Relaxed point defects in GeSeS (C2/c)

Each is one defect in a periodic cell, named by the atoms that it adds and removes. Nearby atoms may have rearranged, and its site needn't be the most stable one. Unless it was free, the lattice is the bulk crystal's, which may come from another functional.

One S vacancy (Ge16S15Se16, charge +2), relaxed in r2SCAN+rVV10:
47
Lattice="0.5339 8.4375 5.9742 -0.5339 8.4375 -5.9742 -12.2707 4.2188 0.0112" pbc="T T T"
S -1.989 9.357 -5.461
Ge -8.704 9.414 -4.013
Se -10.974 9.683 -3.357
S -10.916 13.685 -3.367
S -7.907 7.483 -3.267
Ge -2.54 9.325 -3.3
Se -7.808 11.504 -3.335
S -4.875 13.542 -2.776
Se -4.822 9.561 -2.68
Ge -10.059 11.756 -2.679
S -1.692 7.433 -2.466
Se -1.729 11.421 -2.524
Ge -4.017 11.667 -1.93
Ge -8.539 7.452 -1.12
Ge -8.714 15.974 -0.629
Se -10.806 7.225 -0.455
S -10.569 11.57 -0.4
Ge -2.312 7.424 -0.325
S -7.479 9.257 -0.284
Se -10.984 15.623 -0.323
Ge -2.298 15.898 -0.309
S -7.71 17.858 -0.293
Se -7.625 5.453 -0.238
Se -7.713 13.939 -0.224
S -4.61 3.198 0.222
S -4.63 11.684 0.222
Se -4.595 7.176 0.266
Se -4.589 15.636 0.278
Ge -9.89 5.199 0.416
Se -1.468 5.355 0.474
S -1.471 9.32 0.505
Ge -10.006 13.596 0.5
Se -1.46 13.83 0.515
Ge -3.757 5.086 1.041
Ge -8.881 10.296 1.003
Ge -3.754 13.554 1.066
Se -7.576 11.757 2.325
Se -10.511 9.67 2.563
S -10.627 13.669 2.605
Ge -2.043 9.315 2.671
S -4.384 13.517 3.207
Se -4.328 9.55 3.262
Se -1.219 11.409 3.435
Ge -9.723 11.778 3.434
S -1.196 7.429 3.513
Ge -3.506 11.643 4.032
S -10.132 11.679 5.604

One S vacancy (Ge16S15Se16), relaxed in r2SCAN+rVV10:
47
Lattice="0.5339 8.4375 5.9742 -0.5339 8.4375 -5.9742 -12.2707 4.2188 0.0112" pbc="T T T"
S -2.037 9.397 -5.548
Ge -8.765 9.316 -3.84
Ge -2.649 9.397 -3.402
Se -11.054 9.741 -3.445
Se -7.826 11.384 -3.139
S -8.095 7.366 -2.973
Ge -10.157 11.923 -2.984
S -4.888 13.625 -2.857
Se -4.913 9.645 -2.744
S -1.78 7.516 -2.589
Se -1.782 11.471 -2.632
Ge -4.058 11.744 -2.005
Ge -8.482 16.001 -0.926
Ge -8.588 7.334 -0.78
S -10.867 11.943 -0.828
Se -10.806 15.752 -0.504
Ge -2.32 7.522 -0.421
Ge -2.315 15.924 -0.394
Se -7.673 13.895 -0.185
Se -7.602 5.282 -0.07
S -7.733 9.28 -0.13
Se -10.794 6.92 0.036
S -7.532 17.774 -0.001
S -4.555 3.274 0.161
Se -4.6 7.247 0.186
S -4.625 11.728 0.153
Se -4.593 15.664 0.226
Ge -9.991 13.664 0.278
Se -1.45 5.456 0.37
S -1.513 9.42 0.421
Se -1.447 13.861 0.405
Ge -9.819 4.823 0.715
Ge -3.733 5.174 0.971
Ge -3.732 13.587 0.993
Ge -8.297 9.424 2.02
Se -10.604 9.783 2.45
S -10.578 13.66 2.447
Ge -2.04 9.375 2.589
Se -7.432 11.506 2.747
S -7.424 7.565 2.882
S -4.323 13.582 3.144
Se -4.309 9.637 3.231
Ge -9.72 11.801 3.338
S -1.234 7.465 3.42
Se -1.163 11.446 3.362
Ge -3.442 11.719 3.981
S -10.204 11.561 5.509

One S vacancy (Ge16S15Se16, charge -2), relaxed in r2SCAN+rVV10:
47
Lattice="0.5339 8.4375 5.9742 -0.5339 8.4375 -5.9742 -12.2707 4.2188 0.0112" pbc="T T T"
S -1.974 9.438 -5.54
Ge -9.018 9.445 -3.939
Ge -2.602 9.424 -3.401
Se -11.247 9.477 -3.295
Se -8.21 11.539 -3.335
S -7.95 7.655 -3.14
S -4.939 13.627 -2.934
Se -4.892 9.67 -2.829
Se -1.767 11.525 -2.666
Ge -10.703 11.894 -2.692
S -1.721 7.555 -2.552
Ge -4.063 11.771 -2.089
Ge -8.511 7.505 -0.976
Ge -8.611 15.803 -0.97
Se -10.907 15.305 -0.622
Se -7.478 5.487 -0.404
Ge -2.291 7.542 -0.391
Ge -2.265 15.979 -0.393
Se -10.698 7.24 -0.272
S -10.703 11.423 -0.321
S -7.899 17.734 -0.16
S -7.578 9.374 -0.102
Se -7.679 13.788 -0.139
S -4.604 3.294 0.087
Se -4.597 7.256 0.105
S -4.591 11.757 0.078
Se -4.566 15.703 0.158
Se -1.437 5.471 0.397
S -1.459 9.437 0.434
Ge -9.98 13.34 0.418
Se -1.395 13.914 0.394
Ge -9.63 5.18 0.894
Ge -3.751 5.183 0.899
Ge -3.697 13.619 0.908
Ge -8.223 9.359 2.026
Ge -2.018 9.401 2.59
S -10.404 13.606 2.6
Se -10.477 9.643 2.711
Se -7.363 11.421 2.83
S -7.423 7.431 2.855
S -4.335 13.602 3.045
Se -4.313 9.641 3.16
S -1.193 7.507 3.421
Se -1.182 11.479 3.371
Ge -9.63 11.724 3.562
Ge -3.482 11.739 3.912
S -10.141 11.797 5.677

One S vacancy (Ge16S15Se16, charge -1, atomic moments summing to 0.7 μB), relaxed in r2SCAN+rVV10:
47
Lattice="0.5339 8.4375 5.9742 -0.5339 8.4375 -5.9742 -12.2707 4.2188 0.0112" pbc="T T T"
S -1.991 9.411 -5.534
Ge -8.848 9.398 -3.891
Ge -2.603 9.41 -3.387
Se -11.093 9.727 -3.313
Se -7.893 11.423 -3.202
S -8.031 7.478 -3.087
S -4.905 13.632 -2.899
Se -4.89 9.648 -2.799
Ge -10.271 11.986 -2.735
S -1.674 7.561 -2.555
Se -1.776 11.507 -2.639
Ge -4.067 11.753 -2.054
Ge -8.587 7.398 -0.917
Ge -8.577 15.921 -0.946
Se -10.88 15.536 -0.519
Ge -2.273 7.525 -0.403
S -10.698 11.634 -0.441
Ge -2.28 15.946 -0.381
Se -7.625 5.357 -0.235
Se -10.81 7.097 -0.21
Se -7.68 13.873 -0.16
S -7.682 9.294 -0.142
S -7.723 17.781 -0.098
S -4.585 3.293 0.12
Se -4.574 7.263 0.129
S -4.623 11.74 0.108
Se -4.574 15.686 0.192
Se -1.439 5.449 0.389
S -1.468 9.422 0.441
Ge -9.979 13.521 0.409
Se -1.423 13.877 0.411
Ge -9.86 4.994 0.735
Ge -3.741 5.184 0.931
Ge -3.722 13.597 0.944
Ge -8.303 9.369 1.99
Se -10.589 9.696 2.534
Ge -2.022 9.384 2.6
S -10.471 13.657 2.584
Se -7.437 11.434 2.765
S -7.485 7.479 2.861
S -4.328 13.586 3.091
Se -4.305 9.635 3.2
S -1.21 7.481 3.429
Se -1.165 11.459 3.372
Ge -9.713 11.731 3.433
Ge -3.455 11.727 3.946
S -10.217 11.615 5.57

One S vacancy (Ge16S15Se16, charge +1, atomic moments summing to 0.6 μB), relaxed in r2SCAN+rVV10:
47
Lattice="0.5339 8.4375 5.9742 -0.5339 8.4375 -5.9742 -12.2707 4.2188 0.0112" pbc="T T T"
S -1.95 9.461 -5.478
Ge -8.711 9.326 -4.179
S -7.778 7.484 -3.302
Ge -2.577 9.46 -3.331
Se -7.955 11.452 -3.307
Se -10.88 9.399 -3.147
Se -4.862 9.698 -2.754
S -4.924 13.674 -2.836
Se -1.76 11.552 -2.566
S -1.721 7.576 -2.523
Ge -4.05 11.799 -1.997
Ge -9.559 10.761 -1.725
Ge -8.639 7.349 -1.252
Ge -8.591 15.925 -1.17
Se -10.87 7.078 -0.539
S -10.98 11.87 -0.499
Se -10.849 15.658 -0.506
Se -7.623 5.424 -0.388
Ge -2.338 7.557 -0.381
S -7.999 9.423 -0.367
Se -7.685 13.867 -0.364
S -7.694 17.82 -0.369
Ge -2.228 15.985 -0.317
S -4.658 3.326 0.181
Se -4.628 7.329 0.189
S -4.61 11.787 0.167
Se -4.521 15.73 0.249
Se -1.523 5.473 0.417
Ge -9.927 13.656 0.387
Ge -9.869 5.104 0.492
S -1.438 9.412 0.486
Se -1.396 13.906 0.485
Ge -3.814 5.229 0.982
Ge -3.699 13.635 1.017
Ge -8.507 9.42 1.913
S -7.599 7.506 2.606
Ge -2.016 9.401 2.648
Se -10.728 9.753 2.576
Se -7.512 11.457 2.562
S -10.45 13.738 2.551
Se -4.307 9.633 3.227
S -4.341 13.605 3.155
Se -1.211 11.492 3.432
Ge -9.74 11.785 3.38
S -1.175 7.512 3.487
Ge -3.504 11.729 4.004
S -10.166 11.629 5.554

One S vacancy (Ge16S15Se16, charge +2), relaxed in HSE06:
47
Lattice="0.5339 8.4375 5.9742 -0.5339 8.4375 -5.9742 -12.2707 4.2188 0.0112" pbc="T T T"
S -1.97 9.435 -5.441
Ge -8.688 9.321 -4.122
Ge -2.565 9.441 -3.294
Se -7.9 11.422 -3.253
S -7.762 7.479 -3.249
Se -10.841 9.394 -3.091
S -4.909 13.635 -2.802
Se -4.833 9.693 -2.73
S -1.741 7.554 -2.481
Se -1.751 11.521 -2.523
Ge -4.027 11.778 -1.961
Ge -9.563 10.824 -1.731
Ge -8.552 7.509 -1.204
Ge -8.592 15.924 -1.126
Se -10.845 7.146 -0.554
S -10.978 11.88 -0.49
Se -10.854 15.665 -0.528
Ge -2.356 7.537 -0.354
Se -7.595 5.495 -0.343
S -7.974 9.5 -0.295
Se -7.697 13.883 -0.307
Ge -2.268 15.978 -0.286
S -7.712 17.808 -0.306
Ge -9.854 5.128 -0.139
S -4.659 3.332 0.196
S -4.597 11.781 0.19
Se -4.628 7.284 0.25
Se -4.542 15.707 0.277
Ge -9.947 13.68 0.364
Se -1.531 5.471 0.453
S -1.49 9.389 0.52
Se -1.431 13.91 0.511
Ge -3.797 5.199 1.03
Ge -3.715 13.626 1.043
Ge -8.472 9.389 1.976
S -10.522 13.689 2.516
Se -10.724 9.67 2.567
Se -7.545 11.458 2.595
S -7.546 7.508 2.664
Ge -2.048 9.384 2.678
Ge -9.799 11.731 3.24
S -4.341 13.589 3.178
Se -4.318 9.64 3.265
S -1.207 7.509 3.529
Se -1.228 11.464 3.456
Ge -3.503 11.724 4.026
S -10.199 11.632 5.491

One S vacancy (Ge16S15Se16, charge +1, atomic moments summing to 0.6 μB), relaxed in HSE06:
47
Lattice="0.5339 8.4375 5.9742 -0.5339 8.4375 -5.9742 -12.2707 4.2188 0.0112" pbc="T T T"
S -1.958 9.445 -5.456
Ge -8.727 9.313 -4.155
S -7.801 7.484 -3.28
Ge -2.569 9.456 -3.316
Se -7.947 11.419 -3.287
Se -10.872 9.404 -3.124
S -4.914 13.654 -2.853
Se -4.842 9.71 -2.765
Se -1.753 11.542 -2.561
S -1.721 7.587 -2.493
Ge -4.032 11.799 -2.009
Ge -9.554 10.756 -1.718
Ge -8.66 7.367 -1.24
Ge -8.609 15.932 -1.169
Se -10.873 7.063 -0.531
S -10.949 11.871 -0.497
Se -10.849 15.646 -0.512
Se -7.628 5.458 -0.382
Ge -2.336 7.561 -0.363
S -8.024 9.421 -0.359
Se -7.689 13.891 -0.372
Ge -2.237 15.986 -0.305
S -7.721 17.804 -0.338
S -4.593 11.802 0.143
S -4.643 3.34 0.159
Se -4.614 7.305 0.187
Se -4.515 15.719 0.248
Ge -9.862 5.105 0.443
Se -1.525 5.483 0.425
Ge -9.914 13.662 0.375
S -1.458 9.406 0.511
Se -1.409 13.915 0.489
Ge -3.801 5.222 0.976
Ge -3.696 13.636 1.009
Ge -8.512 9.425 1.915
S -10.442 13.729 2.527
S -7.613 7.519 2.615
Se -10.726 9.762 2.558
Se -7.522 11.45 2.563
Ge -2.026 9.398 2.664
S -4.34 13.594 3.136
Se -4.304 9.648 3.223
Ge -9.739 11.784 3.346
Se -1.218 11.477 3.445
S -1.182 7.526 3.509
Ge -3.499 11.734 3.989
S -10.156 11.65 5.514

One S vacancy (Ge16S15Se16), relaxed in HSE06:
47
Lattice="0.5339 8.4375 5.9742 -0.5339 8.4375 -5.9742 -12.2707 4.2188 0.0112" pbc="T T T"
S -2.043 9.384 -5.519
Ge -8.781 9.316 -3.83
Se -11.058 9.765 -3.475
Ge -2.649 9.391 -3.384
Se -7.842 11.377 -3.149
Ge -10.153 11.929 -3.033
S -8.116 7.383 -2.949
S -4.869 13.61 -2.869
Se -4.901 9.662 -2.753
S -1.796 7.52 -2.561
Se -1.778 11.452 -2.618
Ge -4.041 11.743 -2.014
S -10.88 11.979 -0.896
Ge -8.493 16.007 -0.922
Ge -8.599 7.335 -0.762
Se -10.795 15.756 -0.491
Ge -2.324 7.521 -0.401
Ge -2.316 15.927 -0.378
Se -7.693 13.906 -0.198
Se -7.611 5.296 -0.062
S -7.746 9.271 -0.113
S -7.553 17.764 0.019
S -4.544 3.285 0.145
Se -10.78 6.917 0.075
S -4.609 11.738 0.134
Se -4.588 7.228 0.19
Ge -9.997 13.66 0.245
Se -4.58 15.654 0.23
Se -1.455 5.465 0.384
S -1.521 9.406 0.449
Se -1.455 13.87 0.41
Ge -9.811 4.822 0.705
Ge -3.723 5.167 0.967
Ge -3.725 13.583 0.986
Ge -8.303 9.421 2.028
S -10.577 13.629 2.407
Se -10.592 9.781 2.46
Ge -2.045 9.369 2.608
Se -7.437 11.492 2.749
S -7.425 7.581 2.898
S -4.312 13.568 3.128
Se -4.3 9.649 3.229
Ge -9.709 11.798 3.321
S -1.237 7.477 3.445
Se -1.171 11.427 3.378
Ge -3.436 11.718 3.974
S -10.193 11.59 5.485

One S vacancy (Ge16S15Se16, charge -1, atomic moments summing to 0.7 μB), relaxed in HSE06:
47
Lattice="0.5339 8.4375 5.9742 -0.5339 8.4375 -5.9742 -12.2707 4.2188 0.0112" pbc="T T T"
S -2 9.397 -5.504
Ge -8.862 9.399 -3.882
Ge -2.606 9.405 -3.366
Se -11.1 9.74 -3.341
Se -7.918 11.421 -3.207
S -8.044 7.496 -3.066
S -4.891 13.615 -2.912
Se -4.879 9.664 -2.805
Ge -10.279 11.986 -2.77
Se -1.773 11.49 -2.624
S -1.691 7.565 -2.528
Ge -4.052 11.754 -2.061
Ge -8.592 7.401 -0.905
Ge -8.58 15.924 -0.939
S -10.698 11.649 -0.482
Se -10.866 15.526 -0.521
Ge -2.279 7.525 -0.384
Ge -2.284 15.949 -0.366
Se -7.638 5.368 -0.231
Se -10.797 7.088 -0.198
Se -7.695 13.879 -0.169
S -7.689 9.282 -0.122
S -7.738 17.771 -0.078
S -4.575 3.307 0.103
Se -4.564 7.244 0.133
S -4.608 11.756 0.091
Se -4.562 15.676 0.197
Se -1.445 5.459 0.4
Ge -9.977 13.515 0.385
Se -1.436 13.886 0.416
S -1.477 9.409 0.467
Ge -9.856 4.996 0.725
Ge -3.732 5.179 0.927
Ge -3.718 13.597 0.942
Ge -8.303 9.363 2.002
Se -10.574 9.709 2.519
Ge -2.026 9.379 2.617
S -10.471 13.635 2.551
Se -7.443 11.42 2.769
S -7.482 7.491 2.88
S -4.321 13.575 3.08
Se -4.295 9.653 3.196
Se -1.171 11.443 3.386
Ge -9.703 11.733 3.414
S -1.214 7.493 3.454
Ge -3.448 11.73 3.938
S -10.209 11.643 5.542

One S vacancy (Ge16S15Se16, charge -2), loosely relaxed in HSE06:
47
Lattice="0.5339 8.4375 5.9742 -0.5339 8.4375 -5.9742 -12.2707 4.2188 0.0112" pbc="T T T"
S -1.985 9.416 -5.505
Ge -9.021 9.444 -3.933
Ge -2.603 9.416 -3.375
Se -11.242 9.499 -3.309
Se -8.234 11.537 -3.34
S -7.952 7.667 -3.131
S -4.924 13.615 -2.945
Se -4.88 9.689 -2.84
Ge -10.696 11.9 -2.702
Se -1.772 11.505 -2.643
S -1.73 7.558 -2.525
Ge -4.054 11.772 -2.094
Ge -8.515 7.504 -0.979
Ge -8.618 15.819 -0.971
Se -10.885 15.294 -0.626
Se -7.491 5.495 -0.408
Ge -2.296 7.544 -0.374
Ge -2.265 15.979 -0.384
Se -10.689 7.244 -0.275
S -10.689 11.425 -0.342
Se -7.703 13.806 -0.159
S -7.596 9.353 -0.081
S -7.911 17.733 -0.147
S -4.6 3.314 0.068
Se -4.589 7.238 0.098
S -4.58 11.769 0.064
Se -4.543 15.685 0.173
Se -1.454 5.48 0.402
Ge -9.979 13.332 0.4
Se -1.416 13.924 0.403
S -1.459 9.42 0.458
Ge -9.637 5.197 0.868
Ge -3.749 5.183 0.896
Ge -3.695 13.61 0.917
Ge -8.233 9.354 2.036
Ge -2.019 9.39 2.605
S -10.402 13.586 2.571
Se -10.469 9.665 2.699
Se -7.376 11.404 2.84
S -7.434 7.44 2.864
S -4.33 13.592 3.045
Se -4.299 9.665 3.154
S -1.189 7.513 3.44
Se -1.184 11.451 3.383
Ge -9.625 11.73 3.55
Ge -3.467 11.743 3.906
S -10.132 11.818 5.653
